Relaxed crystal structures

Ta3SBr7 (Cm), relaxed in r2SCAN+rVV10:
{"group": "Cm", "cell": {"a": 12.271, "b": 7.081, "c": 8.776, "beta": 133.88}, "sites": [["Ta", "2a", 0, 0, 0], ["Ta", "4b", 0.2015, 0.2007, 0.0014], ["S", "2a", -0.0016, 0, 0.7253], ["Br", "2a", 0.4367, 0, 0.271], ["Br", "2a", 0.5209, 0, 0.7766], ["Br", "2a", 0.91, 0, 0.2204], ["Br", "4b", 0.1819, 0.2534, 0.2686], ["Br", "4b", 0.2736, 0.2463, 0.7759]]}

Ta3SI7 (Cm), relaxed in r2SCAN+rVV10:
{"group": "Cm", "cell": {"a": 13.109, "b": 7.566, "c": 9.449, "beta": 134.32}, "sites": [["Ta", "2a", 0, 0, 0], ["Ta", "4b", 0.1924, 0.1923, 0.0001], ["S", "2a", 0.0001, 0, 0.745], ["I", "2a", 0.4353, 0, 0.2745], ["I", "2a", 0.5105, 0, 0.7703], ["I", "2a", 0.9019, 0, 0.2125], ["I", "4b", 0.182, 0.2538, 0.2744], ["I", "4b", 0.2645, 0.2452, 0.7711]]}

Ta3SI7 (P3m1), relaxed in r2SCAN+rVV10:
{"group": "P3m1", "cell": {"a": 7.567, "c": 6.769}, "sites": [["Ta", "3d", 0.1283, 0.8717, 0.5], ["S", "1a", 0, 0, 0.2455], ["I", "3d", 0.8312, 0.1688, 0.7745], ["I", "3d", 0.5022, 0.4978, 0.2711], ["I", "1b", "1/3", "2/3", 0.7122]]}

TaBr4 (C2/m), relaxed in r2SCAN+rVV10:
{"group": "C2/m", "cell": {"a": 12.431, "b": 7.107, "c": 8.654, "beta": 131.49}, "sites": [["Ta", "4g", 0, 0.2146, 0], ["Br", "4i", 0.2191, 0, 0.1802], ["Br", "4i", 0.6885, 0, 0.1558], ["Br", "8j", 0.0316, 0.2446, 0.3116]]}

TaI3Br (C2/m), relaxed in r2SCAN+rVV10:
{"group": "C2/m", "cell": {"a": 13.217, "b": 7.462, "c": 9.317, "beta": 131.07}, "sites": [["Ta", "4g", 0, 0.2188, 0], ["I", "4i", 0.2188, 0, 0.1673], ["Br", "4i", 0.6703, 0, 0.1326], ["I", "8j", 0.0412, 0.2468, 0.3235]]}

TaI3Br (C2), relaxed in r2SCAN+rVV10:
{"group": "C2", "cell": {"a": 13.242, "b": 7.602, "c": 9.337, "beta": 132.07}, "sites": [["Ta", "2a", 0, 0.212, 0], ["Ta", "2a", 0, 0.7924, 0], ["I", "4c", 0.2258, 0.0039, 0.1847], ["I", "4c", 0.1917, 0.5025, 0.158], ["I", "4c", 0.035, 0.2443, 0.3186], ["Br", "4c", 0.0314, 0.7624, 0.292]]}

Ta3SI6Br (P3m1), relaxed in r2SCAN+rVV10:
{"group": "P3m1", "cell": {"a": 7.484, "c": 6.796}, "sites": [["Ta", "3d", 0.1298, 0.8702, 0.5], ["S", "1a", 0, 0, 0.2481], ["I", "3d", 0.8304, 0.1696, 0.7748], ["I", "3d", 0.5023, 0.4977, 0.2696], ["Br", "1b", "1/3", "2/3", 0.6876]]}

TaI3Br (C2/m), relaxed in r2SCAN+rVV10:
{"group": "C2/m", "cell": {"a": 13.078, "b": 7.511, "c": 9.305, "beta": 131.44}, "sites": [["Ta", "4g", 0, 0.207, 0], ["Br", "4i", 0.2066, 0, 0.1634], ["I", "4i", 0.6932, 0, 0.1522], ["I", "8j", 0.0369, 0.2464, 0.3193]]}

TaI3Br (Cm), relaxed in r2SCAN+rVV10:
{"group": "Cm", "cell": {"a": 13.302, "b": 7.624, "c": 8.992, "beta": 130.38}, "sites": [["Ta", "4b", 0, 0.2098, 0], ["I", "2a", 0.2202, 0, 0.1951], ["I", "2a", 0.7806, 0, 0.8137], ["I", "2a", 0.6864, 0, 0.1609], ["I", "2a", 0.3135, 0, 0.8348], ["I", "4b", 0.0217, 0.2453, 0.3182], ["Br", "4b", 0.9805, 0.2349, 0.7077]]}

Ta2I7Br (Cm), relaxed in r2SCAN+rVV10:
{"group": "Cm", "cell": {"a": 13.229, "b": 7.598, "c": 9.364, "beta": 131.5}, "sites": [["Ta", "4b", 0, 0.2086, 0], ["Br", "2a", 0.2032, 0, 0.1615], ["I", "2a", 0.777, 0, 0.8223], ["I", "2a", 0.6924, 0, 0.1541], ["I", "2a", 0.3122, 0, 0.8511], ["I", "4b", 0.0368, 0.245, 0.3183], ["I", "4b", 0.9639, 0.2451, 0.6821]]}

Ta3SI7 (P63mc), relaxed in r2SCAN+rVV10:
{"group": "P6_3mc", "cell": {"a": 7.561, "c": 13.563}, "sites": [["Ta", "6c", 0.1283, 0.8717, 0.25], ["S", "2a", 0, 0, 0.1229], ["I", "6c", 0.8311, 0.1689, 0.3871], ["I", "6c", 0.503, 0.497, 0.1355], ["I", "2b", "1/3", "2/3", 0.3555]]}

Ta3SI7 (P-3m1), relaxed in r2SCAN+rVV10:
{"group": "P-3m1", "cell": {"a": 7.56, "c": 13.636}, "sites": [["Ta", "6i", 0.462, 0.538, 0.2397], ["S", "2d", "1/3", "2/3", 0.1137], ["I", "6i", 0.1647, 0.8353, 0.3771], ["I", "6i", 0.836, 0.164, 0.1272], ["I", "2d", "2/3", "1/3", 0.3467]]}
